Relaxed surfaces of CaO (Fm-3m)

Miller indices refer to the conventional cell with roughly a = 4.8 Å. A slab's termination, or an adsorbate's site, needn't be the most stable one. Unless it was free, the lattice is the bulk crystal's, which may come from another functional.

A (110) slab (10 Ca and 10 O atoms), relaxed in r2SCAN:
20
Lattice="4.7946 0 0 0 6.7806 0 0 0 23.4957" pbc="T T F"
Ca 0 6.758 7.675
O 2.397 6.762 7.683
Ca 2.397 1.595 9.233
O 0 1.576 9.261
O 0 5.176 9.269
Ca 2.397 5.16 9.268
Ca 0 3.383 10.763
O 2.397 3.385 10.798
O 2.397 6.759 10.926
Ca 0 6.755 10.969
Ca 2.397 1.721 12.527
O 0 1.716 12.57
O 0 5.091 12.697
Ca 2.397 5.093 12.733
O 2.397 0.119 14.235
Ca 0 3.316 14.227
O 2.397 3.3 14.227
Ca 0 0.1 14.263
O 0 1.713 15.813
Ca 2.397 1.718 15.821

A (110) slab with F added as an adsorbate (20 Ca, 1 F and 20 O atoms, net moment 0.7 μB), relaxed in r2SCAN with the first 20 atoms held:
41
Lattice="4.7946 6.7806 0 -4.7946 6.7806 0 0 0 23.4957" pbc="T T F"
O -2.397 6.762 6.433
Ca 0 6.758 6.425
O 2.397 6.762 6.433
Ca 0 13.539 6.425
O 0 1.576 8.011
Ca -2.397 5.16 8.018
O 0 5.176 8.019
Ca 2.397 5.16 8.018
Ca -2.397 8.375 7.983
O 0 8.356 8.011
Ca 2.397 8.375 7.983
O 0 11.956 8.019
Ca 0 3.383 9.513
O -2.397 10.165 9.548
Ca 0 10.163 9.513
O 2.397 10.165 9.548
O -2.397 6.759 9.676
Ca 0 6.755 9.719
O 2.397 6.759 9.676
Ca 0 13.536 9.719
O 0 1.709 11.3
Ca -2.398 8.498 11.284
O 0 8.51 11.284
Ca 2.398 8.498 11.285
O 0 5.075 11.382
O 0 11.865 11.424
Ca -2.379 5.087 11.487
Ca 2.378 5.087 11.487
Ca 0.001 10.081 12.941
Ca 0.001 0.103 12.976
O -2.429 6.921 12.977
O 2.429 6.92 12.977
O -2.364 10.054 12.972
O 2.363 10.054 12.972
Ca 0 3.432 13.126
Ca 0 6.743 13.165
O 0 1.645 14.574
F -0.003 5.08 14.552
Ca -2.397 8.495 14.595
O 0 8.547 14.569
Ca 2.399 8.497 14.595

A (110) slab with F added as an adsorbate (20 Ca, 1 F and 20 O atoms, net moment 1 μB), relaxed in HSE06+D4 with the first 20 atoms held:
41
Lattice="4.7946 6.7806 0 -4.7946 6.7806 0 0 0 23.4957" pbc="T T F"
O -2.397 6.762 6.433
Ca 0 6.758 6.425
O 2.397 6.762 6.433
Ca 0 13.539 6.425
O 0 1.576 8.011
Ca -2.397 5.16 8.018
O 0 5.176 8.019
Ca 2.397 5.16 8.018
Ca -2.397 8.375 7.983
O 0 8.356 8.011
Ca 2.397 8.375 7.983
O 0 11.956 8.019
Ca 0 3.383 9.513
O -2.397 10.165 9.548
Ca 0 10.163 9.513
O 2.397 10.165 9.548
O -2.397 6.759 9.676
Ca 0 6.755 9.719
O 2.397 6.759 9.676
Ca 0 13.536 9.719
O 0 1.718 11.293
Ca -2.402 8.499 11.265
O 0 8.499 11.345
Ca 2.402 8.499 11.265
O 0 5.084 11.39
O 0 11.84 11.425
Ca -2.377 5.085 11.462
Ca 2.377 5.085 11.462
Ca 0 0.102 12.914
O -2.42 6.913 12.948
O 2.42 6.912 12.948
Ca 0 10.134 12.878
O -2.332 10.049 12.968
O 2.333 10.049 12.968
Ca 0 3.443 13.082
Ca 0 6.707 13.073
O 0 1.641 14.52
F 0 5.11 14.534
Ca -2.557 8.476 14.515
Ca 2.557 8.476 14.515
O 0 8.559 14.687

A (110) slab (20 Ca and 20 O atoms), relaxed in HSE06+D4 with the first 20 atoms held:
40
Lattice="4.7946 6.7806 0 -4.7946 6.7806 0 0 0 23.4957" pbc="T T F"
O -2.397 6.762 6.433
Ca 0 6.758 6.425
O 2.397 6.762 6.433
Ca 0 13.539 6.425
O 0 1.576 8.011
Ca -2.397 5.16 8.018
O 0 5.176 8.019
Ca 2.397 5.16 8.018
Ca -2.397 8.375 7.983
O 0 8.356 8.011
Ca 2.397 8.375 7.983
O 0 11.956 8.019
Ca 0 3.383 9.513
O -2.397 10.165 9.548
Ca 0 10.163 9.513
O 2.397 10.165 9.548
O -2.397 6.759 9.676
Ca 0 6.755 9.719
O 2.397 6.759 9.676
Ca 0 13.536 9.719
O 0 1.718 11.302
Ca -2.397 8.502 11.261
O 0 8.499 11.302
Ca 2.397 8.502 11.261
O 0 5.094 11.441
O 0 11.875 11.441
Ca -2.397 5.096 11.474
Ca 2.397 5.096 11.474
Ca 0 0.107 12.99
Ca 0 3.316 12.952
O -2.397 6.901 12.965
Ca 0 6.887 12.99
O 2.397 6.901 12.965
O -2.397 10.085 12.953
Ca 0 10.096 12.952
O 2.397 10.085 12.953
O 0 1.718 14.535
Ca -2.397 8.503 14.533
O 0 8.499 14.535
Ca 2.397 8.503 14.533
